Relaxed point defects in Rb2SbH (I4mm)

Each is one defect in a periodic cell, named by the atoms that it adds and removes. Nearby atoms may have rearranged, and its site needn't be the most stable one. Unless it was free, the lattice is the bulk crystal's, which may come from another functional.

One Sb vacancy (H12Rb24Sb11, charge +1), relaxed in r2SCAN+rVV10:
47
Lattice="0 -12.5428 0 3.1357 -3.1357 12.465 -12.5428 -6.2714 0" pbc="T T T"
Sb -6.141 -12.546 0.012
Sb -6.399 -6.268 0.015
Sb -0.004 -6.278 0.013
H -0.006 -12.542 0.747
H -6.194 -12.544 1.759
H -6.365 -6.268 1.761
H 0 -6.272 1.759
Rb -6.266 -15.677 2.108
Rb -9.368 -12.556 2.069
Rb -2.991 -12.537 2.115
Rb -0.003 -9.491 2.098
Rb -6.26 -9.403 2.086
Rb -9.565 -6.268 2.075
Rb -3.174 -6.27 2.107
Rb -0.012 -3.042 2.069
Sb -9.417 -15.69 4.127
Sb -9.42 -9.403 4.094
Sb -3.121 -9.411 4.144
Sb -3.127 -3.127 4.139
H -9.451 -9.387 5.843
H -9.461 -15.698 5.876
H -3.086 -15.65 5.889
H -3.096 -9.427 5.893
Rb -9.401 -18.829 6.198
Rb -6.273 -15.68 6.236
Rb -9.416 -12.532 6.178
Rb -6.277 -9.408 6.181
Rb 0.014 -3.145 6.217
Rb -3.139 -12.542 6.267
Rb 0.009 -9.408 6.271
Rb -3.124 -6.268 6.252
Sb -6.284 -12.541 8.304
Sb 0.014 -12.547 8.327
Sb -6.275 -6.275 8.308
Sb 0.009 -6.27 8.325
H -6.267 -18.813 10.063
H -6.279 -12.542 10.06
H 0.002 -12.545 10.082
H 0 -6.27 10.08
Rb -9.402 -18.659 10.288
Rb -0.012 -15.681 10.323
Rb -9.403 -12.715 10.278
Rb -6.242 -9.408 10.295
Rb -6.176 -15.678 10.422
Rb -3.139 -12.544 10.42
Rb -0.096 -9.41 10.445
Rb -3.133 -6.271 10.421

One Sb vacancy (H12Rb24Sb11, charge -1), relaxed in r2SCAN+rVV10:
47
Lattice="0 -12.5428 0 3.1357 -3.1357 12.465 -12.5428 -6.2714 0" pbc="T T T"
H -6.207 -12.536 1.727
H -6.275 -6.299 1.73
H -0.001 -6.314 1.738
Rb -9.409 -12.547 2.036
Rb -6.271 -9.407 2.043
Rb -3.128 -6.276 2.038
Rb -6.269 -15.675 2.06
Rb -2.846 -12.545 2.106
Rb 0.001 -9.668 2.106
Rb -9.68 -6.26 2.111
Rb 0 -2.875 2.088
H 0.014 -12.545 2.736
Sb -9.354 -15.618 4.134
Sb -9.355 -9.461 4.11
Sb -3.185 -9.354 4.126
Sb -3.189 -3.193 4.12
H -9.421 -15.678 5.887
H -3.115 -15.677 5.874
H -9.394 -9.423 5.866
H -3.149 -9.392 5.881
Rb -9.451 -18.825 6.121
Rb -3.118 -12.544 6.129
Rb 0 -9.423 6.135
Rb 0.006 -3.101 6.116
Rb -6.269 -15.684 6.212
Rb -9.396 -12.52 6.197
Rb -6.28 -9.406 6.198
Rb -3.155 -6.271 6.213
Sb -6.254 -18.776 8.243
Sb -6.218 -12.589 8.236
Sb -0.049 -12.5 8.199
Sb -0.038 -6.303 8.217
H 0.049 -12.587 9.941
H -6.333 -18.866 9.988
H -6.309 -12.496 9.981
H 0.054 -6.233 9.963
Rb -9.436 -18.715 10.227
Rb 0.044 -15.666 10.238
Rb -9.405 -12.65 10.236
Rb -6.322 -9.414 10.268
Rb -6.211 -15.678 10.397
Rb -3.128 -12.541 10.362
Rb -0.072 -9.404 10.372
Rb -3.139 -6.272 10.378
Sb -3.014 -15.684 12.443
Sb -3.263 -9.395 12.45
Sb 3.133 -9.401 12.453

One Sb vacancy (H12Rb24Sb11, charge -2, atomic moments summing to 0.3 μB), relaxed in r2SCAN+rVV10:
47
Lattice="0 -12.5428 0 3.1357 -3.1357 12.465 -12.5428 -6.2714 0" pbc="T T T"
H -6.182 -12.493 1.702
H -0.035 -6.376 1.724
H -6.263 -6.33 1.712
Rb -9.414 -12.488 2.023
Rb -6.259 -9.414 1.981
Rb -3.126 -6.335 2.005
Rb -6.271 -15.671 2.069
Rb -2.867 -12.512 2.075
Rb -0.05 -9.666 2.062
Rb -9.671 -6.31 2.075
Rb 0.056 -2.889 2.072
H 0.005 -12.55 2.634
Sb -9.375 -15.624 4.122
Sb -9.355 -9.437 4.149
Sb -3.173 -9.362 4.139
Sb -3.174 -3.201 4.11
H -3.088 -15.752 5.865
H -9.41 -15.695 5.877
H -9.358 -9.441 5.922
H -3.158 -9.352 5.921
Rb -9.459 -18.826 6.139
Rb -3.131 -12.528 6.135
Rb -0.027 -9.417 6.14
Rb 0.019 -3.092 6.135
Rb -6.265 -15.671 6.205
Rb -9.378 -12.52 6.213
Rb -6.261 -9.419 6.213
Rb -3.147 -6.284 6.205
Sb -6.218 -12.597 8.213
Sb -0.059 -12.492 8.181
Sb -0.023 -6.293 8.234
Sb -6.269 -18.766 8.251
H 0.032 -12.564 9.943
H -6.297 -18.835 9.998
H -6.3 -12.505 9.982
H -0.004 -6.256 9.983
Rb -9.485 -18.728 10.265
Rb 0.019 -15.602 10.273
Rb -9.354 -12.592 10.294
Rb -6.306 -9.46 10.294
Rb -6.238 -15.622 10.419
Rb -3.136 -12.535 10.419
Rb -0.057 -9.445 10.399
Rb -3.142 -6.281 10.364
Sb -3.066 -15.772 12.421
Sb -9.403 -15.649 12.443
Sb -3.226 -9.311 12.434

One interstitial Rb atom (H12Rb25Sb12, charge +1), relaxed in r2SCAN+rVV10:
49
Lattice="0 -12.5428 0 3.1357 -3.1357 12.465 -12.5428 -6.2714 0" pbc="T T T"
Sb -0.09 -0.102 0.119
H -12.001 -18.268 1.608
H -0.059 -6.366 1.589
H -6.394 -12.536 1.66
H -6.234 -6.341 1.678
Rb -0.009 -3.408 1.948
Rb -6.282 -15.701 2.027
Rb -9.464 -12.581 2.02
Rb -3.397 -12.545 1.982
Rb -6.319 -9.435 2.049
Rb -0.075 -9.289 1.976
Rb -9.259 -6.324 1.968
Rb -3.161 -6.286 2.041
Sb -9.54 -15.797 4.082
Sb -3.039 -15.589 4.108
Sb -3.08 -9.533 4.127
Sb -9.562 -9.343 4.113
Rb -0.123 -12.706 4.263
H -9.429 -15.704 5.826
H -3.159 -15.705 5.849
H -9.443 -9.429 5.857
H -3.178 -9.427 5.871
Rb -6.281 -15.707 6.162
Rb -9.478 -12.583 6.19
Rb -6.325 -9.439 6.18
Rb -3.116 -6.29 6.202
Rb -9.269 -18.817 6.272
Rb -3.391 -12.549 6.324
Rb -0.018 -9.284 6.3
Rb -0.012 -3.402 6.339
Sb -0.048 -12.626 8.061
Sb -6.229 -6.326 8.24
Sb -6.397 -12.571 8.269
Sb -0.012 -6.306 8.405
H -0.071 -12.574 9.804
H -6.232 -18.826 9.986
H -6.405 -12.587 10.016
H -0.044 -6.371 10.149
Rb -9.431 -18.962 10.292
Rb -6.339 -15.733 10.295
Rb -3.208 -12.573 10.323
Rb -0.032 -9.528 10.318
Rb -0.036 -15.651 10.391
Rb -9.437 -12.538 10.403
Rb -6.341 -9.438 10.357
Rb -3.164 -6.314 10.381
Sb 3.094 -9.503 12.3
Sb -3.256 -15.699 12.373
Sb -3.104 -9.449 12.389

One interstitial Sb atom (H12Rb24Sb13, charge +1), relaxed in r2SCAN+rVV10:
49
Lattice="0 -12.5428 0 3.1357 -3.1357 12.465 -12.5428 -6.2714 0" pbc="T T T"
Sb -6.301 -12.451 0.135
Sb -6.246 -6.17 0.11
H 0.058 -12.779 1.415
Rb 0.007 -3.198 1.361
H 0.074 -6.218 1.599
H -6.471 -6.196 1.848
H -6.365 -12.483 1.886
Rb -9.51 -12.523 2.039
Rb -2.959 -12.315 2.041
Rb -9.548 -6.081 1.975
Rb -6.131 -15.57 2.107
Rb 0.007 -9.488 2.061
Rb -6.363 -9.277 2.095
Rb -2.978 -6.215 2.054
Sb -9.306 -15.611 4.121
Sb -3.233 -9.273 4.138
Sb -10.175 -9.129 4.115
Sb -2.339 -2.844 4.13
Sb 0.019 -13.71 4.286
H -2.65 -15.654 5.845
H -9.846 -9.384 5.83
H -9.419 -15.618 5.869
H -3.115 -9.325 5.884
Rb -6.206 -15.581 6.228
Rb -9.576 -12.556 6.203
Rb -0.004 -9.644 6.201
Rb -6.344 -9.291 6.236
Rb -9.543 -18.664 6.341
Rb -3.012 -12.378 6.336
Rb -3.024 -6.265 6.284
Rb 0.029 -3.348 6.992
Sb -6.233 -18.715 8.193
Sb -6.262 -12.466 8.155
Sb -0.087 -6.561 8.417
Sb -0.043 -12.656 8.512
H -6.244 -18.716 9.94
H -6.387 -12.434 9.899
Rb -9.389 -12.6 10.153
H 0.054 -6.615 10.156
Rb -9.372 -18.843 10.304
Rb -6.217 -15.617 10.342
H -0.031 -12.495 10.269
Rb -6.186 -9.351 10.313
Rb -3.198 -12.495 10.457
Rb -0.049 -9.558 10.478
Rb -3.188 -6.238 10.455
Rb -0.097 -15.769 10.578
Sb -9.37 -9.367 12.157
Sb -9.369 -15.834 12.324

One interstitial Sb atom (H12Rb24Sb13, charge +3), loosely relaxed in r2SCAN+rVV10:
49
Lattice="0 -12.5428 0 3.1357 -3.1357 12.465 -12.5428 -6.2714 0" pbc="T T T"
Sb -12.128 -6.503 0.286
Sb -7.4 -6.529 0.284
H -6.464 -12.655 1.492
H -6.302 -5.936 1.514
H 0.003 -6.47 1.633
Rb -9.46 -12.388 1.728
Rb -6.427 -15.574 1.849
Rb -6.194 -9.742 1.838
Sb -9.879 -6.481 1.925
Rb -3.016 -6.442 1.996
Rb -3.06 -12.708 2.07
Rb 0.106 -9.546 2.102
Rb -0.092 -3.37 2.075
H -9.615 -16.884 3.51
Sb -9.304 -8.976 3.47
Sb -3.263 -9.458 4.032
Sb -3.4 -3.39 4.002
Rb -6.632 -6.188 4.223
Sb -9.345 -15.303 4.252
H -10.665 -8.813 4.564
H -3.381 -15.887 5.751
H -3.306 -9.479 5.783
H -9.458 -15.946 5.861
Rb -9.867 -18.853 6.138
Rb -3.286 -12.608 6.133
Rb -6.326 -9.637 6.116
Rb -0.214 -9.444 6.242
Rb -3.104 -6.424 6.227
Rb -6.225 -15.53 6.324
Rb -0.477 -3.225 6.33
Rb -9.606 -12.296 6.357
Sb -6.498 -6.347 7.867
Sb -6.432 -12.59 8.241
Sb -0.178 -12.644 8.281
Sb -0.128 -6.358 8.35
H -6.551 -18.854 9.608
H -0.229 -12.656 10.029
H -6.414 -12.411 9.976
Rb -6.563 -9.381 10.072
H 0.065 -6.352 10.086
Rb -6.384 -15.821 10.193
Rb -3.436 -6.438 10.214
Rb -9.469 -19.023 10.328
Rb -3.356 -12.621 10.266
Rb 0.001 -9.528 10.263
Rb 0.103 -15.791 10.404
Rb -9.408 -12.662 10.458
Sb -3.106 -15.822 12.214
Sb 3.069 -9.611 12.346

One interstitial Sb atom (H12Rb24Sb13, charge -1), relaxed in r2SCAN+rVV10:
49
Lattice="0 -12.5428 0 3.1357 -3.1357 12.465 -12.5428 -6.2714 0" pbc="T T T"
Sb -6.274 -6.198 0.034
H -0.228 -12.764 1.493
H -6.313 -12.547 1.73
H 0.019 -6.334 1.712
H -6.335 -6.24 1.78
Rb -3.117 -12.131 1.966
Rb -6.268 -9.351 2.026
Rb -3.026 -5.981 2.016
Rb 0.277 -3.138 1.96
Rb -6.143 -15.614 2.095
Rb -9.439 -12.766 2.056
Rb -0.061 -9.663 2.139
Rb -9.645 -6.475 2.158
Sb -9.289 -15.85 4.116
Sb -2.705 -15.138 4.146
Sb -9.164 -9.8 4.087
Sb -3.286 -8.902 4.072
Sb -0.607 -13.11 4.298
H -9.399 -9.414 5.779
H -3.103 -9.251 5.778
H -9.414 -15.814 5.861
H -3.013 -15.454 5.869
Rb -9.677 -19.013 6.106
Rb -0.092 -9.705 6.078
Rb -6.199 -15.6 6.244
Rb -9.435 -12.757 6.249
Rb -6.275 -9.336 6.255
Rb -3.096 -6.014 6.276
Rb 0.264 -3.295 6.346
Rb -3.263 -12.159 6.356
Sb -6.331 -18.753 8.239
Sb -6.332 -12.505 8.344
Sb -0.066 -6.504 8.28
Sb -0.138 -12.675 8.384
H -6.296 -18.704 9.991
H -0.031 -6.409 10.029
H -6.388 -12.608 10.089
H -0.005 -12.581 10.175
Rb -9.486 -18.855 10.318
Rb -0.067 -15.793 10.358
Rb -6.308 -15.668 10.39
Rb -9.487 -12.609 10.352
Rb -3.176 -12.553 10.443
Rb -0.027 -9.571 10.379
Rb -6.275 -9.358 10.383
Rb -3.187 -6.3 10.373
Sb -9.419 -9.444 12.21
Sb -9.402 -15.78 12.428
Sb -3.187 -15.693 12.446

One interstitial Sb atom (H12Rb24Sb13, charge -3), loosely relaxed in r2SCAN+rVV10:
49
Lattice="0 -12.5428 0 3.1357 -3.1357 12.465 -12.5428 -6.2714 0" pbc="T T T"
H -6.316 -12.587 1.694
H 0 -6.267 1.711
H -6.266 -6.236 1.679
Rb -6.283 -15.683 2.016
Rb -9.454 -12.535 2.035
Rb -6.287 -9.399 2.013
Rb -3.093 -6.287 1.997
Rb -2.908 -12.568 2.149
Rb 0.003 -9.657 2.152
Rb -9.642 -6.276 2.177
Rb -0.004 -2.922 2.169
H -0.002 -12.559 2.684
Sb -9.205 -15.438 4.088
Sb -9.197 -9.614 4.106
Sb -3.35 -9.216 4.069
Sb -3.347 -3.378 4.065
Sb -0.004 -12.567 4.464
H -9.447 -15.773 5.791
H -3.082 -15.602 5.767
H -3.093 -9.475 5.783
H -9.482 -9.332 5.811
Rb -9.432 -18.812 6.131
Rb -3.131 -12.528 6.066
Rb 0.001 -9.411 6.068
Rb -0.004 -3.107 6.135
Rb -6.263 -15.668 6.248
Rb -3.171 -6.291 6.245
Rb -9.367 -12.519 6.318
Rb -6.27 -9.403 6.299
Sb -6.246 -18.761 8.307
Sb -6.197 -12.584 8.316
Sb -0.032 -12.501 8.325
Sb -0.038 -6.317 8.262
H 0.003 -6.231 10.012
H -6.32 -18.816 10.055
H -6.273 -12.528 10.065
H -0.025 -12.499 10.107
Rb 0.081 -15.65 10.338
Rb 0.039 -9.418 10.343
Rb -9.444 -18.9 10.375
Rb -6.295 -15.671 10.399
Rb -9.41 -12.475 10.395
Rb -3.091 -12.544 10.361
Rb -6.338 -9.398 10.384
Rb -3.12 -6.262 10.37
Sb -9.404 -9.412 12.215
Sb -9.397 -15.687 12.431
Sb -3.127 -15.675 12.415
Sb -3.136 -9.403 12.399

One interstitial Sb atom (H12Rb24Sb13, charge +2, atomic moments summing to 0.4 μB), loosely relaxed in r2SCAN+rVV10:
49
Lattice="0 -12.5428 0 3.1357 -3.1357 12.465 -12.5428 -6.2714 0" pbc="T T T"
Sb -6.316 -6.226 0.061
Sb -12.433 -6.671 0.367
H -6.391 -12.556 1.528
H -0.014 -6.563 1.636
Rb -6.332 -15.509 1.758
Rb -9.5 -12.45 1.772
Rb -6.305 -9.52 1.824
Sb -10.232 -6.738 2.037
Rb -3.102 -6.508 1.966
Rb -3.243 -12.717 2.128
Rb 0.018 -9.635 2.126
Rb -0.311 -3.539 2.081
Sb -9.562 -9.135 3.633
H -9.933 -17.021 3.655
Rb -6.877 -6.112 3.769
Sb -3.344 -9.504 4.08
Sb -3.52 -3.423 4.064
Sb -9.359 -15.436 4.186
H -10.516 -8.879 5.082
H -3.436 -15.814 5.807
H -3.323 -9.581 5.83
H -9.555 -15.822 5.871
Rb -9.784 -18.826 6.194
Rb -3.335 -12.652 6.181
Rb -3.223 -6.444 6.233
Rb -9.583 -12.271 6.294
Rb -6.372 -9.523 6.262
Rb -0.254 -9.467 6.265
Rb -0.5 -3.222 6.275
Rb -6.319 -15.6 6.386
Sb -6.477 -6.338 8.053
Sb -0.147 -12.68 8.24
Sb -6.438 -12.524 8.294
Sb -0.093 -6.345 8.267
H -6.59 -18.942 9.794
H -6.466 -12.565 10.038
H -0.21 -12.644 9.985
H -0.061 -6.342 10.012
Rb -6.359 -15.793 10.248
Rb -3.3 -6.408 10.229
Rb -9.501 -19.102 10.333
Rb -3.27 -12.448 10.269
Rb -0.115 -9.539 10.32
Rb 0.035 -15.797 10.389
Rb -9.479 -12.743 10.433
Rb -6.29 -9.426 10.561
Sb -3.166 -15.664 12.236
Sb 3.066 -9.724 12.345
H -1.75 -8.342 12.367

One interstitial Sb atom (H12Rb24Sb13, charge +4, atomic moments summing to 0.4 μB), loosely relaxed in r2SCAN+rVV10:
49
Lattice="0 -12.5428 0 3.1357 -3.1357 12.465 -12.5428 -6.2714 0" pbc="T T T"
Sb -7.375 -6.602 0.26
Sb -12.079 -6.526 0.302
H -6.445 -12.696 1.487
H -6.352 -5.886 1.486
H 0.012 -6.465 1.643
Rb -9.455 -12.395 1.711
Rb -6.125 -9.803 1.839
Rb -6.438 -15.576 1.862
Sb -9.791 -6.552 1.861
Rb -3.033 -6.447 1.985
Rb -3.09 -12.734 2.087
Rb 0.067 -9.527 2.096
Rb -0.124 -3.409 2.119
Sb -9.282 -8.933 3.46
H -9.725 -16.94 3.591
Sb -3.257 -9.461 4.023
Sb -3.416 -3.399 4
Sb -9.389 -15.35 4.24
Rb -6.546 -6.207 4.244
H -10.648 -8.718 4.533
H -3.406 -15.901 5.749
H -3.264 -9.506 5.773
H -9.454 -15.898 5.886
Rb -3.293 -12.605 6.146
Rb -6.295 -9.623 6.123
Rb -9.853 -18.826 6.176
Rb -3.085 -6.424 6.227
Rb -6.245 -15.523 6.319
Rb -0.233 -9.438 6.26
Rb -9.62 -12.343 6.362
Rb -0.5 -3.193 6.352
Sb -6.484 -6.341 7.862
Sb -6.451 -12.579 8.251
Sb -0.196 -12.625 8.3
Sb -0.11 -6.339 8.364
H -6.535 -18.843 9.604
H -0.232 -12.657 10.05
H -6.416 -12.361 9.981
Rb -6.543 -9.337 10.018
H 0.024 -6.315 10.105
Rb -6.383 -15.83 10.181
Rb -3.419 -6.446 10.2
Rb -9.468 -18.975 10.285
Rb -3.373 -12.653 10.25
Rb 0.017 -9.507 10.259
Rb 0.066 -15.763 10.381
Rb -9.421 -12.671 10.45
Sb -3.114 -15.84 12.205
Sb 3.073 -9.606 12.356

One interstitial Sb atom (H12Rb24Sb13, charge -2, atomic moments summing to 0.4 μB), loosely relaxed in r2SCAN+rVV10:
49
Lattice="0 -12.5428 0 3.1357 -3.1357 12.465 -12.5428 -6.2714 0" pbc="T T T"
H -6.301 -12.572 1.715
H -6.25 -6.252 1.705
H -0.01 -6.265 1.724
Rb -6.275 -15.681 2.033
Rb -9.454 -12.536 2.04
Rb -6.282 -9.403 2.018
Rb -3.091 -6.285 2.007
Rb -2.98 -12.604 2.09
Rb 0.042 -9.58 2.075
Rb -9.56 -6.212 2.11
Rb -0.045 -2.98 2.085
H -0.024 -12.537 2.602
Sb -9.223 -15.445 4.096
Sb -9.339 -9.464 4.117
Sb -3.211 -9.351 4.095
Sb -3.317 -3.366 4.078
Sb 0 -12.55 4.419
H -9.464 -15.771 5.802
H -3.074 -15.602 5.788
H -3.064 -9.494 5.831
H -9.5 -9.314 5.851
Rb -3.15 -12.58 6.117
Rb 0.033 -9.4 6.129
Rb -9.408 -18.782 6.17
Rb -6.263 -15.676 6.243
Rb -3.164 -6.284 6.245
Rb -0.035 -3.133 6.176
Rb -9.382 -12.525 6.298
Rb -6.271 -9.405 6.294
Sb -0.034 -6.31 8.247
Sb -6.247 -18.776 8.287
Sb -6.209 -12.576 8.288
Sb -0.02 -12.527 8.297
H -6.32 -18.827 10.035
H -6.265 -12.52 10.036
H 0.002 -6.241 9.996
H -0.029 -12.507 10.076
Rb 0.035 -9.417 10.349
Rb -9.441 -18.901 10.377
Rb -6.297 -15.672 10.39
Rb 0.086 -15.656 10.366
Rb -9.411 -12.466 10.388
Rb -3.102 -12.545 10.361
Rb -6.355 -9.403 10.402
Rb -3.124 -6.267 10.373
Sb -9.402 -9.426 12.284
Sb -9.4 -15.678 12.443
Sb -3.133 -15.665 12.433
Sb -3.138 -9.419 12.423

Rb in place of one Sb atom (H12Rb25Sb11, charge -2), relaxed in r2SCAN+rVV10:
48
Lattice="0 -12.5428 0 3.1357 -3.1357 12.465 -12.5428 -6.2714 0" pbc="T T T"
Sb -6.288 -12.54 0.045
Sb -6.191 -6.263 0.036
Sb 0 -6.272 0.062
H -6.323 -12.525 1.793
H -6.298 -6.321 1.78
H -0.002 -6.267 1.858
Rb -6.288 -15.682 2.098
Rb -9.466 -12.598 2.086
Rb -6.264 -9.399 2.053
Rb -9.479 -6.261 2.143
Rb -3.058 -6.27 2.107
Rb -3.065 -12.532 2.178
Rb 0.001 -3.058 2.171
H -0.033 -12.538 2.287
Rb -0.001 -9.465 2.252
Sb -9.366 -9.428 4.134
Sb -9.352 -15.698 4.178
Sb -3.205 -15.683 4.172
Sb -3.188 -9.387 4.19
H -3.134 -15.795 5.925
H -9.373 -9.487 5.899
H -9.394 -15.584 5.97
H -3.183 -9.337 5.956
Rb 0.023 -3.122 6.113
Rb -9.429 -18.831 6.19
Rb -9.428 -12.556 6.177
Rb -3.115 -12.525 6.183
Rb -6.309 -9.422 6.195
Rb 0.048 -9.379 6.217
Rb -3.138 -6.272 6.199
Rb -6.309 -15.701 6.269
Sb -6.157 -12.602 8.216
Sb -0.085 -12.491 8.217
Sb -6.188 -6.262 8.228
Sb -0.103 -6.259 8.225
H -6.366 -18.951 9.972
Rb -9.421 -18.319 10.038
Rb -9.384 -13.016 10.021
H 0.132 -12.663 9.953
H -6.37 -12.438 9.953
H 0.134 -6.146 9.977
Rb -0.495 -15.658 10.071
Rb -5.773 -9.428 10.073
Rb -0.013 -9.362 10.438
Rb -6.246 -15.688 10.455
Rb -3.118 -12.533 10.465
Rb -3.145 -6.271 10.467
Rb -9.4 -9.357 11.964

Rb in place of one Sb atom (H12Rb25Sb11, charge -1, atomic moments summing to 0.2 μB), relaxed in r2SCAN+rVV10:
48
Lattice="0 -12.5428 0 3.1357 -3.1357 12.465 -12.5428 -6.2714 0" pbc="T T T"
Sb -6.235 -12.514 0.064
Sb -6.258 -6.287 0.058
Sb -0.006 -6.277 0.067
H -6.318 -12.527 1.808
H -6.292 -6.307 1.802
H -0.001 -6.257 1.845
Rb -6.285 -15.679 2.109
Rb -9.442 -12.609 2.078
Rb -6.259 -9.4 2.091
Rb -3.094 -6.254 2.108
Rb -3.036 -12.561 2.207
H -0.004 -12.537 2.202
Rb 0.029 -9.468 2.24
Rb -9.504 -6.241 2.171
Rb -0.035 -3.053 2.156
Sb -9.376 -9.443 4.115
Sb -9.385 -15.672 4.175
Sb -3.193 -15.697 4.194
Sb -3.162 -9.383 4.196
H -3.139 -15.757 5.946
H -9.383 -9.455 5.869
H -3.182 -9.367 5.948
H -9.388 -15.62 5.963
Rb 0.028 -3.124 6.13
Rb -9.417 -18.819 6.184
Rb -9.411 -12.559 6.175
Rb -3.126 -12.542 6.202
Rb -6.316 -9.415 6.173
Rb 0.068 -9.395 6.246
Rb -3.146 -6.266 6.214
Rb -6.319 -15.697 6.275
Sb -6.156 -12.587 8.238
Sb -0.089 -12.504 8.236
Sb -6.184 -6.266 8.242
Sb -0.106 -6.27 8.223
H -6.384 -18.958 9.98
Rb -9.397 -18.266 9.999
Rb -0.491 -15.691 10.049
Rb -9.408 -13.052 9.995
H 0.153 -12.679 9.958
H -6.393 -12.425 9.964
H 0.153 -6.142 9.959
Rb -5.784 -9.411 10.055
Rb -6.218 -15.699 10.446
Rb -0.04 -9.361 10.439
Rb -3.128 -12.539 10.459
Rb -3.141 -6.266 10.487
Rb -9.408 -9.346 11.908

Sb in place of one Rb atom (H12Rb23Sb13, charge +2), relaxed in r2SCAN+rVV10:
48
Lattice="0 -12.5428 0 3.1357 -3.1357 12.465 -12.5428 -6.2714 0" pbc="T T T"
Sb -0.133 -11.589 0.444
Sb -0.119 -7.213 0.437
H -6.352 -12.521 1.658
H -6.356 -6.29 1.666
H -0.076 -12.715 1.774
H -0.002 -6.097 1.771
Rb -6.316 -9.409 1.927
Rb -6.318 -15.68 2.006
Rb -9.38 -12.633 2.062
Rb -3.318 -12.622 2.051
Rb -9.392 -6.151 2.073
Rb -3.319 -6.245 2.066
Rb -0.026 -3.139 2.257
Sb -0.197 -9.405 2.398
Sb -2.966 -9.451 3.772
Sb -9.376 -9.403 4.033
Sb -9.432 -15.645 4.087
Sb -3.175 -3.163 4.116
H -2.423 -9.378 5.425
H -9.407 -15.689 5.843
H -9.522 -9.396 5.777
H -3.078 -15.676 5.861
Rb -9.42 -18.83 6.106
Rb -9.433 -12.497 6.141
Rb -6.279 -9.422 6.145
Rb -6.302 -15.654 6.17
Rb -3.122 -12.551 6.195
Rb -3.05 -6.282 6.21
Rb 0.191 -9.382 6.301
Rb 0.009 -3.151 6.291
Sb -0.001 -12.531 8.243
Sb -6.25 -6.277 8.158
Sb -6.351 -12.528 8.28
Sb 0.058 -6.266 8.374
H -6.24 -18.86 9.91
H -6.223 -12.49 10.029
H -0.017 -12.539 9.994
Rb -9.377 -18.815 10.099
H -0.048 -6.276 10.123
Rb -9.405 -12.573 10.236
Rb -6.289 -15.77 10.319
Rb -3.172 -12.542 10.313
Rb -6.306 -9.32 10.339
Rb -3.15 -6.274 10.338
Rb -0.039 -15.578 10.404
Rb -0.053 -9.493 10.411
Sb -3.195 -15.684 12.372
Sb -3.2 -9.405 12.38

Sb in place of one Rb atom (H12Rb23Sb13, charge +4), relaxed in r2SCAN+rVV10:
48
Lattice="0 -12.5428 0 3.1357 -3.1357 12.465 -12.5428 -6.2714 0" pbc="T T T"
Sb -6.242 -6.213 0.002
Sb -0.049 -11.763 0.337
Sb -0.089 -7.235 0.541
H -0.108 -12.838 1.701
H -6.34 -12.453 1.722
H -6.34 -6.21 1.756
Rb -6.381 -15.632 1.973
Rb -9.313 -12.504 2.049
Rb -6.216 -9.377 1.952
Rb -9.326 -6.305 2.023
H 0.124 -6.269 1.97
Rb -3.319 -12.554 2.06
Sb -0.049 -9.542 2.164
Rb -3.348 -6.178 2.181
Rb -0.031 -3.231 2.364
Sb -10.191 -15.599 3.685
Sb -2.428 -9.311 3.715
Sb -3.22 -15.602 4.131
Sb -9.337 -9.443 4.074
H -10.681 -16.919 4.698
H -1.972 -10.593 4.794
H -9.518 -9.483 5.816
H -3.06 -15.671 5.874
Rb -9.426 -18.966 6.209
Rb -9.52 -12.52 6.231
Rb -6.188 -15.596 6.292
Rb -6.355 -9.421 6.26
Rb -2.952 -6.113 6.32
Rb -3.109 -12.671 6.412
Rb 0.031 -3.04 6.352
Rb -0.023 -9.202 6.571
Sb -6.213 -6.231 8.138
Sb -6.345 -12.475 8.306
Sb 0.041 -12.389 8.309
Sb 0.099 -6.113 8.5
H -6.219 -18.748 9.889
Rb -9.313 -18.763 10.107
H -6.301 -12.516 10.057
H 0.101 -12.424 10.059
Rb -9.349 -11.854 10.233
H 0.008 -5.998 10.243
Rb -6.304 -15.679 10.343
Rb -6.077 -9.228 10.327
Rb -0.169 -15.422 10.431
Rb -3.162 -12.439 10.398
Rb -3.12 -6.192 10.401
Rb 0.043 -9.359 10.521
Sb -3.224 -15.623 12.432

Sb in place of one Rb atom (H12Rb23Sb13, charge -2), relaxed in r2SCAN+rVV10:
48
Lattice="0 -12.5428 0 3.1357 -3.1357 12.465 -12.5428 -6.2714 0" pbc="T T T"
H -0.016 -12.661 1.382
Sb -0.035 -8.521 1.556
H -6.104 -12.529 1.713
H -6.186 -6.251 1.72
Rb -2.818 -12.037 1.911
Rb -9.763 -5.766 1.986
Rb -0.009 -3.196 1.972
Rb -6.172 -15.608 2.093
Rb -9.571 -12.705 2.091
Rb -6.402 -9.342 2.079
Rb -3.047 -6.429 2.057
H 0.002 -7.58 3.045
Sb -9.514 -9.28 4.077
Sb -3.04 -3.067 4.065
Sb -3.395 -9.37 4.325
Sb -9.147 -15.617 4.37
H -3.012 -15.631 5.822
H -9.55 -9.335 5.833
Rb -0.001 -9.29 5.756
H -3.902 -9.65 5.985
H -8.696 -15.734 6.063
Rb -9.369 -12.48 6.21
Rb -3.148 -12.489 6.187
Rb -3.171 -6.247 6.211
Rb -0.003 -3.122 6.163
Rb -9.375 -18.706 6.308
Rb -5.998 -15.667 6.31
Rb -6.547 -9.347 6.294
Sb -0.026 -12.574 8.216
Sb -0.036 -6.285 8.165
Sb -6.216 -12.534 8.285
Sb -6.222 -6.273 8.352
H 0.039 -6.36 9.911
H -6.326 -12.561 10.03
H 0.01 -12.559 9.967
H -6.283 -18.812 10.099
Rb -9.424 -12.826 10.218
Rb 0.009 -9.451 10.234
Rb -0.022 -15.732 10.278
Rb -6.307 -15.699 10.422
Rb -3.105 -12.513 10.392
Rb -6.214 -9.444 10.364
Rb -3.079 -6.253 10.4
Rb -9.419 -18.87 10.563
Sb -9.409 -9.77 12.121
Sb -9.442 -15.602 12.294
Sb -3.116 -15.626 12.441
Sb -3.166 -9.355 12.446
